Relaxed surfaces of SnTa2W9 (I4/mmm)

Miller indices refer to the conventional cell with roughly a = 3.2 Å, c = 80.0 Å. A slab's termination, or an adsorbate's site, needn't be the most stable one. Unless it was free, the lattice is the bulk crystal's, which may come from another functional.

A (001) slab (4 Sn, 8 Ta and 36 W atoms), relaxed in r2SCAN:
48
Lattice="3.1873 0 0 0 6.3746 0 0 0 52.1535" pbc="T T F"
Sn 3.183 3.181 6.922
Sn 3.183 6.369 7.63
Ta 1.589 1.707 9.349
Ta 1.589 4.655 9.349
W 3.183 6.368 10.922
W 3.183 3.18 11
W 1.589 1.574 12.511
W 1.589 4.787 12.51
W 3.183 3.18 14.119
W 3.183 6.368 14.106
W 1.589 1.587 15.665
W 1.589 4.774 15.665
W 3.183 3.18 17.272
W 3.183 6.368 17.267
W 1.589 1.586 18.818
W 1.589 4.774 18.817
Ta 3.183 3.181 20.471
Ta 3.183 6.368 20.47
W 1.589 1.587 22.118
W 1.589 4.774 22.118
W 3.183 3.18 23.669
W 3.183 6.367 23.669
W 1.589 1.586 25.269
W 1.589 4.774 25.269
W 3.183 3.18 26.827
W 3.183 6.368 26.827
W 1.589 1.586 28.427
W 1.589 4.773 28.427
W 3.183 3.18 29.978
W 3.183 6.367 29.978
Ta 1.589 1.586 31.627
Ta 1.589 4.773 31.625
W 3.183 3.179 33.279
W 3.183 6.367 33.279
W 1.589 1.586 34.829
W 1.589 4.773 34.824
W 3.183 3.18 36.432
W 3.183 6.367 36.431
W 1.589 1.586 37.99
W 1.589 4.773 37.977
W 3.183 0.006 39.586
W 3.183 3.167 39.586
W 1.589 4.773 41.096
W 1.589 1.586 41.174
Ta 3.183 3.299 42.747
Ta 3.183 6.247 42.747
Sn 1.589 1.585 44.466
Sn 1.589 4.773 45.174

A (112) slab (10 Sn, 20 Ta and 90 W atoms), relaxed in r2SCAN:
120
Lattice="4.5075 0 0 0 40.1965 0 0 0 25.9897" pbc="T T F"
Sn 0 2.55 6.432
Ta 2.254 3.674 7.598
W 0 5.233 7.655
W 2.254 6.712 7.837
W 0 8.295 7.891
W 2.254 9.806 7.994
W 0 11.383 8.069
W 2.254 12.889 8.118
Ta 0 14.55 8.123
W 2.254 16.192 8.309
W 0 17.701 8.447
W 2.254 19.282 8.541
W 0 20.815 8.631
W 2.254 22.399 8.722
W 0 23.916 8.764
Ta 2.254 25.575 8.77
W 0 27.232 8.962
W 2.254 28.746 9.09
Sn 2.254 38.312 9.143
W 0 30.326 9.214
Sn 2.254 1.313 9.348
W 2.254 31.851 9.297
W 0 33.438 9.441
W 2.254 34.93 9.464
Ta 0 3.306 9.636
Ta 0 36.468 9.616
W 2.254 4.998 9.88
W 0 6.536 9.968
W 2.254 8.126 10.072
W 0 9.667 10.156
W 2.254 11.256 10.239
W 0 12.795 10.311
Ta 2.254 14.409 10.389
W 0 16.017 10.5
W 2.254 17.56 10.605
W 0 19.143 10.71
W 2.254 20.695 10.801
W 0 22.28 10.882
W 2.254 23.825 10.957
Ta 0 25.439 11.034
W 2.254 27.053 11.144
W 0 28.592 11.253
W 2.254 30.185 11.368
W 0 31.73 11.476
W 2.254 33.327 11.578
W 0 34.858 11.689
Ta 2.254 36.559 11.738
Sn 0 38.503 11.74
Sn 0 1.202 11.782
Ta 2.254 3.137 11.984
W 0 4.788 12.078
W 2.254 6.355 12.184
W 0 7.961 12.29
W 2.254 9.519 12.389
W 0 11.112 12.489
W 2.254 12.651 12.578
Ta 0 14.266 12.673
W 2.254 15.879 12.767
W 0 17.42 12.857
W 2.254 19.006 12.949
W 0 20.559 13.04
W 2.254 22.145 13.133
W 0 23.685 13.222
Ta 2.254 25.299 13.317
W 0 26.914 13.411
W 2.254 28.453 13.501
W 0 30.045 13.601
W 2.254 31.604 13.7
W 0 33.21 13.806
W 2.254 34.776 13.912
Ta 0 36.428 14.006
Sn 2.254 1.061 14.25
Sn 2.254 38.363 14.208
Ta 0 3.006 14.251
W 2.254 4.706 14.301
W 0 6.238 14.411
W 2.254 7.835 14.514
W 0 9.379 14.622
W 2.254 10.973 14.737
W 0 12.512 14.845
Ta 2.254 14.126 14.956
W 0 15.74 15.033
W 2.254 17.285 15.108
W 0 18.869 15.189
W 2.254 20.422 15.28
W 0 22.005 15.384
W 2.254 23.547 15.489
Ta 0 25.156 15.6
W 2.254 26.769 15.679
W 0 28.309 15.75
W 2.254 29.897 15.833
W 0 31.438 15.918
W 2.254 33.029 16.021
W 0 34.566 16.11
Ta 2.254 3.096 16.374
Ta 2.254 36.258 16.353
W 0 4.635 16.526
W 2.254 6.127 16.548
Sn 0 38.252 16.642
W 0 7.714 16.693
Sn 0 1.253 16.846
W 2.254 9.239 16.776
W 0 10.819 16.9
W 2.254 12.332 17.028
Ta 0 13.99 17.22
W 2.254 15.649 17.226
W 0 17.165 17.268
W 2.254 18.75 17.359
W 0 20.283 17.448
W 2.254 21.863 17.543
W 0 23.373 17.681
Ta 2.254 25.015 17.867
W 0 26.676 17.871
W 2.254 28.182 17.92
W 0 29.758 17.996
W 2.254 31.27 18.098
W 0 32.853 18.152
W 2.254 34.332 18.334
Ta 0 35.89 18.392
Sn 2.254 37.015 19.558

A (109) slab (8 Sn, 16 Ta and 72 W atoms), relaxed in r2SCAN with the first 36 atoms held:
96
Lattice="3.1873 0 0 -1.5937 42.6192 0 0 0 26.5556" pbc="T T F"
W 0 33.787 11.08
Sn 1.594 39.118 11.293
Ta 1.594 1.565 11.411
W 0 6.58 11.511
W 1.594 11.548 11.594
W 0 16.656 11.727
W 1.594 21.673 11.827
W 0 26.781 11.961
W 1.594 31.749 12.044
Ta 0 36.764 12.143
Sn 1.594 41.83 12.262
W 1.594 4.542 12.475
W 0 9.554 12.573
W 1.594 14.658 12.705
W 0 19.629 12.789
Ta 1.594 24.686 12.904
W 0 29.748 13.021
W 1.594 34.712 13.103
W 0 2.544 13.453
W 1.594 7.508 13.535
Ta 0 12.57 13.651
W 1.594 17.627 13.766
W 0 22.598 13.85
W 1.594 27.702 13.982
W 0 32.714 14.081
Sn 1.594 38.045 14.294
Ta 1.594 0.492 14.412
W 0 5.507 14.512
W 1.594 10.475 14.595
W 0 15.583 14.728
W 1.594 20.6 14.829
W 0 25.708 14.962
W 1.594 30.676 15.045
Ta 0 35.691 15.145
Sn 1.594 40.757 15.263
W 1.594 3.469 15.476
W 0 4.767 7.616
W 1.594 9.612 7.741
Ta 0 14.665 7.762
W 1.594 19.678 7.985
W 0 24.633 8.035
W 1.594 29.794 8.196
Ta 1.594 2.828 8.319
W 0 34.788 8.296
Sn 1.594 40.101 8.389
W 0 7.743 8.533
W 1.594 12.679 8.598
W 0 17.773 8.752
W 1.594 22.787 8.851
Sn 0 0.425 8.988
W 0 27.927 8.952
W 1.594 32.858 9.057
Ta 0 37.759 9.129
W 1.594 5.667 9.484
W 0 10.666 9.557
W 1.594 15.728 9.661
W 0 20.709 9.789
Ta 1.594 25.784 9.857
W 0 30.828 10.017
W 1.594 35.791 10.099
W 0 3.638 10.449
W 1.594 8.593 10.562
Ta 0 13.65 10.654
W 1.594 18.682 10.789
W 0 23.679 10.865
W 1.594 28.768 11.009
W 0 8.488 15.546
W 1.594 13.577 15.691
W 0 18.574 15.767
Ta 1.594 23.606 15.902
W 0 28.663 15.994
W 1.594 33.618 16.106
W 0 1.465 16.456
W 1.594 6.428 16.539
Ta 0 11.472 16.699
W 1.594 16.547 16.767
W 0 21.528 16.895
W 1.594 26.59 16.998
W 0 31.589 17.072
Ta 0 42.116 17.427
W 0 4.398 17.498
W 1.594 9.329 17.604
Sn 1.594 36.831 17.568
W 0 14.469 17.704
W 1.594 19.483 17.803
W 0 24.577 17.957
W 1.594 29.513 18.022
Ta 0 34.428 18.237
Sn 1.594 39.775 18.167
W 1.594 2.467 18.259
W 0 7.462 18.36
W 1.594 12.623 18.521
W 0 17.578 18.57
Ta 1.594 22.591 18.794
W 0 27.644 18.814
W 1.594 32.489 18.939

A (114) slab (10 Sn, 20 Ta and 90 W atoms), relaxed in r2SCAN with the first 52 atoms held:
120
Lattice="4.5075 0 0 2.2538 40.3856 0 0 0 28.0167" pbc="T T F"
Sn 2.254 38.452 11.608
W 4.508 18.916 11.682
Sn 4.508 0.928 11.929
W 2.254 20.463 11.856
W 4.508 22.054 12.034
Ta 2.254 2.846 12.145
W 2.254 23.596 12.207
W 4.508 4.445 12.324
Ta 4.508 25.234 12.391
W 2.254 5.988 12.498
W 2.254 26.878 12.576
W 4.508 7.573 12.676
W 4.508 28.416 12.749
W 2.254 9.118 12.849
W 2.254 30.009 12.928
W 4.508 10.711 13.028
W 4.508 31.555 13.101
W 2.254 12.249 13.201
W 2.254 33.14 13.279
Ta 4.508 13.894 13.386
W 4.508 34.683 13.453
W 2.254 15.531 13.57
Ta 2.254 36.281 13.632
W 4.508 17.074 13.743
Sn 4.508 38.2 13.848
W 2.254 18.664 13.921
W 4.508 20.212 14.095
Sn 2.254 0.676 14.169
W 2.254 21.803 14.274
Ta 4.508 2.595 14.385
W 4.508 23.345 14.447
W 2.254 4.194 14.564
Ta 2.254 24.982 14.631
W 4.508 5.736 14.737
W 4.508 26.627 14.816
W 2.254 7.321 14.915
W 2.254 28.165 14.989
W 4.508 8.867 15.089
W 4.508 29.758 15.167
W 2.254 10.46 15.268
W 2.254 31.303 15.341
W 4.508 11.998 15.441
W 4.508 32.888 15.519
Ta 2.254 13.642 15.625
W 2.254 34.431 15.692
W 4.508 15.28 15.809
Ta 4.508 36.03 15.872
W 2.254 16.822 15.982
Sn 2.254 37.948 16.087
W 4.508 18.413 16.161
W 2.254 19.96 16.335
Sn 4.508 0.425 16.409
Sn 4.507 2.803 6.244
Ta 2.254 3.727 7.551
W 4.508 5.191 7.874
W 2.254 6.635 8.146
W 4.507 8.201 8.311
W 2.254 9.703 8.488
W 4.508 11.273 8.65
W 2.254 12.777 8.785
Ta 4.508 14.442 8.879
W 2.254 16.08 9.151
Sn 2.254 1.54 9.429
W 4.507 17.587 9.361
W 2.254 19.172 9.534
W 4.508 20.706 9.708
Ta 4.508 3.198 9.757
W 2.254 22.296 9.893
W 4.508 23.819 10.036
W 2.254 4.766 10.072
Ta 2.254 25.488 10.145
W 4.508 6.322 10.289
W 4.508 27.146 10.413
W 2.254 7.887 10.477
W 4.508 9.433 10.639
W 2.253 28.661 10.605
W 2.254 11.009 10.805
W 4.507 30.241 10.785
W 2.254 31.764 10.935
W 4.508 12.553 10.96
Ta 2.254 14.17 11.128
W 4.508 33.35 11.137
W 4.508 15.785 11.323
W 2.254 34.82 11.268
Ta 4.508 36.351 11.393
W 2.254 17.33 11.505
W 4.508 21.547 16.512
Ta 2.253 2.526 16.624
W 4.508 4.056 16.748
W 2.254 23.091 16.694
W 2.254 5.526 16.879
Ta 4.507 24.706 16.888
W 4.507 7.112 17.082
W 2.254 26.324 17.056
W 2.254 8.635 17.232
W 4.508 27.867 17.212
W 4.508 10.215 17.412
W 2.254 29.444 17.377
W 4.508 30.989 17.54
W 2.254 11.73 17.604
W 2.254 32.554 17.728
Ta 4.507 13.388 17.872
W 4.507 34.11 17.945
W 2.254 15.058 17.981
W 4.507 16.58 18.123
W 2.254 18.17 18.309
Ta 2.254 35.678 18.259
W 4.508 19.704 18.483
Sn 4.507 37.336 18.588
W 2.254 21.289 18.656
W 4.508 22.797 18.866
Ta 2.253 24.434 19.138
W 4.507 26.099 19.232
W 2.253 27.604 19.367
W 4.508 29.174 19.529
W 2.254 30.675 19.706
W 4.508 32.241 19.87
W 2.254 33.685 20.143
Ta 4.508 35.149 20.466
Sn 2.254 36.073 21.772

A (110) slab (10 Sn, 20 Ta and 90 W atoms), relaxed in r2SCAN:
120
Lattice="4.5075 0 0 -2.2538 40.1332 0 0 0 23.9151" pbc="T T F"
Sn -0.008 2.406 6.524
Sn 2.262 37.727 6.524
Ta -0.002 14.558 7.396
Ta 2.256 25.575 7.396
W -0.006 5.215 7.511
W -0.005 8.294 7.547
W -0.003 11.391 7.532
W 2.251 12.898 7.49
W 2.252 16.205 7.486
W -0.001 17.718 7.535
W 2.253 19.301 7.537
W 0 20.833 7.537
W 2.254 22.415 7.535
W 0.001 23.928 7.486
W 0.003 27.235 7.49
W 2.257 28.742 7.532
W 2.259 31.84 7.547
W 2.26 34.918 7.511
Ta 2.246 3.657 7.558
W 2.248 6.708 7.596
W 2.249 9.811 7.557
W 0.005 30.322 7.557
W 0.006 33.426 7.596
Ta 0.008 36.476 7.558
Sn 2.248 1.476 9.505
Sn 0.006 38.658 9.505
Ta -0.007 3.435 9.628
Ta 2.26 36.698 9.628
W 2.247 5.14 9.746
W -0.006 6.673 9.735
W 2.249 8.267 9.732
W -0.004 9.81 9.72
W 2.25 11.401 9.705
W -0.003 12.94 9.685
Ta 2.252 14.553 9.668
W -0.001 16.164 9.685
W 2.253 17.707 9.7
W 0 19.291 9.712
W 2.254 20.843 9.712
W 0.001 22.426 9.7
W 2.255 23.97 9.685
Ta 0.002 25.58 9.668
W 2.257 27.193 9.685
W 0.004 28.732 9.705
W 2.258 30.323 9.72
W 0.005 31.866 9.732
W 2.26 33.461 9.735
W 0.006 34.994 9.746
Sn -0.008 1.47 11.958
Ta 2.246 3.415 11.958
W -0.007 5.059 11.958
W 2.248 6.636 11.958
W -0.005 8.243 11.958
W 2.25 9.805 11.958
W -0.003 11.398 11.958
W 2.251 12.938 11.958
Ta -0.002 14.552 11.958
W 2.252 16.165 11.958
W -0.001 17.705 11.958
W 2.253 19.29 11.958
W 0.001 20.843 11.958
W 2.254 22.428 11.958
W 0.001 23.969 11.958
Ta 2.256 25.581 11.958
W 0.003 27.195 11.958
W 2.257 28.735 11.958
W 0.004 30.328 11.958
W 2.258 31.89 11.958
W 0.005 33.498 11.958
W 2.26 35.074 11.958
Ta 0.007 36.718 11.958
Sn 2.261 38.664 11.958
W 2.247 5.14 14.169
W -0.006 6.673 14.18
W 2.249 8.267 14.183
W -0.004 9.81 14.195
W 2.25 11.401 14.21
W -0.003 12.94 14.231
Ta 2.252 14.553 14.247
W -0.001 16.164 14.23
W 2.253 17.707 14.215
W 0 19.291 14.203
W 2.254 20.843 14.203
W 0.001 22.426 14.215
W 2.255 23.97 14.23
Ta 0.002 25.58 14.247
W 2.257 27.193 14.231
W 0.004 28.732 14.21
W 2.258 30.323 14.195
W 0.005 31.866 14.183
W 2.26 33.461 14.18
W 0.006 34.994 14.169
Ta -0.007 3.435 14.287
Ta 2.26 36.698 14.287
Sn 2.248 1.476 14.411
Sn 0.006 38.658 14.411
W 2.248 6.708 16.319
W 0.006 33.426 16.319
Ta 2.246 3.657 16.357
W -0.006 5.215 16.404
W -0.005 8.294 16.368
W 2.249 9.811 16.359
W -0.003 11.391 16.383
W 2.251 12.898 16.425
W 2.252 16.205 16.429
W -0.001 17.718 16.38
W 2.253 19.301 16.378
W 0 20.833 16.378
W 2.254 22.415 16.38
W 0.001 23.928 16.429
W 0.003 27.235 16.425
W 2.257 28.742 16.383
W 0.005 30.322 16.359
W 2.259 31.84 16.368
W 2.26 34.918 16.404
Ta 0.008 36.476 16.357
Ta -0.002 14.558 16.519
Ta 2.256 25.575 16.519
Sn -0.008 2.406 17.392
Sn 2.262 37.727 17.392

A (116) slab (10 Sn, 20 Ta and 90 W atoms), relaxed in r2SCAN with the first 72 atoms held:
120
Lattice="4.5075 0 0 0 40.6988 0 0 0 29.9788" pbc="T T F"
W 0 26.921 11.746
Ta 2.254 13.912 11.84
Sn 0 0.671 11.895
W 2.254 28.447 12.003
W 0 15.537 12.114
Ta 2.254 2.575 12.216
W 0 30.028 12.27
W 2.254 17.067 12.372
W 0 4.161 12.483
W 2.254 31.562 12.528
W 0 18.646 12.638
W 2.254 5.692 12.741
W 0 33.134 12.793
W 2.254 20.181 12.896
W 0 7.265 13.006
W 2.254 34.665 13.051
W 0 21.76 13.162
W 2.254 8.799 13.264
Ta 0 36.252 13.318
W 2.254 23.29 13.42
W 0 10.379 13.53
Sn 2.254 38.156 13.639
Ta 0 24.915 13.694
W 2.254 11.905 13.788
W 2.254 26.547 13.969
Sn 2.254 0.297 14.117
Ta 0 13.537 14.063
W 0 28.073 14.226
W 2.254 15.162 14.336
Ta 0 2.201 14.438
W 2.254 29.654 14.492
W 0 16.693 14.594
W 2.254 3.787 14.705
W 0 31.187 14.751
W 2.254 18.271 14.86
W 0 5.318 14.963
W 2.254 32.76 15.015
W 0 19.807 15.119
W 2.254 6.891 15.228
W 0 34.291 15.273
W 2.254 21.385 15.385
W 0 8.424 15.487
Ta 2.254 35.877 15.541
W 0 22.916 15.642
W 2.254 10.005 15.753
Ta 2.254 24.54 15.916
Sn 0 37.781 15.861
W 0 11.531 16.01
W 0 26.172 16.191
Ta 2.254 13.163 16.285
Sn 0 40.621 16.34
W 2.254 27.699 16.448
W 0 14.788 16.559
Ta 2.254 1.826 16.661
W 0 29.279 16.715
W 2.254 16.318 16.817
W 0 3.412 16.928
W 2.254 30.813 16.973
W 0 17.897 17.082
W 2.254 4.943 17.186
W 0 32.386 17.238
W 2.254 19.432 17.341
W 0 6.516 17.451
W 2.254 33.917 17.496
W 0 21.011 17.607
W 2.254 8.05 17.709
Ta 0 35.503 17.763
W 2.254 22.541 17.865
W 0 9.63 17.975
Ta 0 24.166 18.139
Sn 2.254 37.407 18.084
W 2.254 11.157 18.232
Sn 0 2.915 6.275
Ta 2.254 3.76 7.628
W 0 5.19 8.056
W 2.254 6.604 8.427
W 0 8.15 8.682
W 2.254 9.634 8.943
W 0 11.187 9.19
Sn 2.254 1.512 9.425
W 2.254 12.678 9.412
Ta 0 14.333 9.603
Ta 0 3.112 9.809
W 2.254 15.944 9.964
W 2.254 4.628 10.235
W 0 17.442 10.249
W 2.254 19.018 10.509
W 0 6.158 10.556
W 2.254 7.706 10.828
W 0 20.543 10.765
W 2.254 22.121 11.038
W 0 9.239 11.077
W 2.254 10.798 11.329
W 0 23.636 11.259
Ta 2.254 25.293 11.456
W 0 12.327 11.57
W 2.254 25.751 18.409
Ta 0 12.785 18.522
W 2.254 14.442 18.72
W 0 27.28 18.65
W 0 15.957 18.94
W 2.254 28.839 18.902
W 2.254 17.535 19.214
W 0 30.372 19.15
W 2.254 31.92 19.423
W 0 19.06 19.47
W 2.254 20.636 19.729
W 0 33.45 19.744
W 0 22.134 20.015
Ta 2.254 34.966 20.17
Ta 2.254 23.745 20.376
W 0 25.4 20.567
Sn 0 36.566 20.554
W 2.254 26.891 20.788
W 0 28.444 21.035
W 2.254 29.928 21.297
W 0 31.474 21.552
W 2.254 32.888 21.922
Ta 0 34.318 22.351
Sn 2.254 35.163 23.704

A (1 0 11) slab (8 Sn, 16 Ta and 72 W atoms), relaxed in r2SCAN with the first 36 atoms held:
96
Lattice="3.1873 0 0 -1.5937 43.7948 0 0 0 26.8057" pbc="T T F"
W 1.594 4.743 11.237
W 0 16.888 11.325
W 1.594 29.025 11.41
W 0 41.488 11.636
W 0 9.829 11.72
W 1.594 21.971 11.807
W 0 2.687 12.078
W 1.594 14.828 12.165
W 0 26.965 12.249
W 1.594 39.427 12.475
W 1.594 7.769 12.559
W 0 19.915 12.647
Sn 1.594 32.269 12.827
W 1.594 0.58 12.897
W 0 12.723 12.984
W 1.594 24.865 13.071
Ta 0 37.315 13.292
Ta 0 5.621 13.36
Ta 1.594 17.76 13.445
Ta 0 29.861 13.514
W 1.594 42.311 13.735
W 1.594 10.658 13.821
W 0 22.802 13.909
Sn 1.594 34.908 13.979
W 1.594 3.467 14.158
W 0 15.612 14.246
W 1.594 27.749 14.331
W 0 8.554 14.641
W 0 40.212 14.557
W 1.594 20.695 14.727
W 0 1.411 14.999
W 1.594 13.552 15.085
W 0 25.689 15.17
W 1.594 38.151 15.396
W 1.594 6.493 15.48
W 0 18.639 15.568
Ta 0 40.63 7.378
Ta 0 8.106 7.658
Sn 1.594 38.211 7.76
W 0 1.112 8.102
W 1.594 13.092 8.19
W 0 25.236 8.302
W 1.594 6.061 8.374
W 0 18.026 8.57
W 1.594 30.101 8.644
W 0 42.888 8.738
W 0 11.15 8.823
W 1.594 23.26 8.965
W 0 4.025 9.176
W 1.594 16.14 9.263
W 0 28.233 9.34
W 1.594 40.777 9.535
W 1.594 9.038 9.608
W 0 21.254 9.731
Sn 1.594 33.545 9.855
W 1.594 1.9 9.978
W 0 14.001 10.059
W 1.594 26.116 10.15
Ta 0 38.628 10.276
Ta 0 6.902 10.455
Ta 1.594 19.056 10.479
Ta 0 31.123 10.467
W 1.594 11.912 10.922
W 1.594 43.597 10.862
W 0 24.059 11.031
Sn 1.594 36.28 10.958
Sn 1.594 30.896 15.847
W 0 43.118 15.775
W 0 11.469 15.884
W 1.594 23.579 15.943
Ta 0 4.325 16.326
Ta 0 36.053 16.339
Ta 1.594 16.48 16.35
Ta 0 28.548 16.53
W 1.594 9.381 16.746
W 1.594 41.06 16.655
W 0 21.481 16.828
Sn 1.594 33.632 16.951
W 1.594 2.128 17.075
W 0 14.343 17.198
W 1.594 26.4 17.27
W 0 7.242 17.543
W 0 38.943 17.465
W 1.594 19.357 17.629
W 0 0.121 17.84
W 1.594 12.231 17.983
W 0 24.288 18.068
W 1.594 5.355 18.236
W 1.594 37.076 18.162
W 0 17.32 18.431
W 0 41.94 18.503
W 0 10.289 18.615
W 1.594 22.27 18.704
Sn 1.594 28.966 19.046
Ta 1.594 15.275 19.147
Ta 0 26.546 19.428

A (1 0 11) slab (8 Sn, 16 Ta and 72 W atoms), relaxed in r2SCAN with the first 36 atoms held:
96
Lattice="3.1873 0 0 -1.5937 43.7948 0 0 0 26.8057" pbc="T T F"
W 1.594 4.743 11.237
W 0 16.888 11.325
W 1.594 29.025 11.41
W 0 41.488 11.636
W 0 9.829 11.72
W 1.594 21.971 11.807
W 0 2.687 12.078
W 1.594 14.828 12.165
W 0 26.965 12.249
W 1.594 39.427 12.475
W 1.594 7.769 12.559
W 0 19.915 12.647
Sn 1.594 32.269 12.827
W 1.594 0.58 12.897
W 0 12.723 12.984
W 1.594 24.865 13.071
Ta 0 37.315 13.292
Ta 0 5.621 13.36
Ta 1.594 17.76 13.445
Ta 0 29.861 13.514
W 1.594 42.311 13.735
W 1.594 10.658 13.821
W 0 22.802 13.909
Sn 1.594 34.908 13.979
W 1.594 3.467 14.158
W 0 15.612 14.246
W 1.594 27.749 14.331
W 0 8.554 14.641
W 0 40.212 14.557
W 1.594 20.695 14.727
W 0 1.411 14.999
W 1.594 13.552 15.085
W 0 25.689 15.17
W 1.594 38.151 15.396
W 1.594 6.493 15.48
W 0 18.639 15.568
Ta 0 40.619 7.379
Ta 1.594 20.244 7.74
Sn 1.594 38.201 7.765
W 0 1.094 8.104
W 1.594 13.111 8.214
W 0 25.226 8.276
W 1.594 5.9 8.478
W 0 18.201 8.462
W 1.594 30.094 8.646
W 0 42.877 8.733
W 0 11.144 8.891
W 1.594 23.279 8.91
W 0 4.015 9.17
W 1.594 16.174 9.277
W 0 28.223 9.339
W 1.594 40.767 9.539
W 1.594 9.11 9.642
W 0 21.179 9.693
Sn 1.594 33.538 9.844
W 1.594 1.885 9.985
W 0 14.015 10.051
W 1.594 26.118 10.152
Ta 0 38.62 10.274
Ta 0 6.922 10.397
Ta 1.594 19.047 10.544
Ta 0 31.12 10.464
W 1.594 11.924 10.94
W 1.594 43.591 10.863
W 0 24.049 11.013
Sn 1.594 36.271 10.962
Sn 1.594 30.906 15.844
W 0 43.127 15.793
W 0 11.457 15.866
W 1.594 23.585 15.942
Ta 0 4.334 16.262
Ta 0 36.057 16.341
Ta 1.594 16.46 16.409
Ta 0 28.556 16.532
W 1.594 41.058 16.654
W 1.594 9.367 16.755
W 0 21.497 16.821
Sn 1.594 33.638 16.961
W 1.594 2.203 17.113
W 0 14.271 17.163
W 1.594 26.41 17.267
W 0 7.208 17.529
W 0 38.954 17.467
W 1.594 19.366 17.636
W 0 0.103 17.896
W 1.594 12.237 17.915
W 0 24.299 18.073
W 1.594 37.082 18.16
W 1.594 5.181 18.343
W 0 17.482 18.328
W 0 41.951 18.53
W 0 10.271 18.592
W 1.594 22.288 18.702
Sn 1.594 28.975 19.041
Ta 0 3.137 19.066
Ta 0 26.557 19.427
